Relaxed crystal structures

ScCrO4 (Cmm2), relaxed in r2SCAN+U:
{"group": "Cmm2", "cell": {"a": 6.138, "b": 6.686, "c": 3.201}, "sites": [["Sc", "2a", 0, 0, 0], ["Cr", "2b", 0.5, 0, 0.6237], ["O", "4d", 0.2211, 0, 0.4949], ["O", "4e", 0, 0.3136, -0.0034]]}
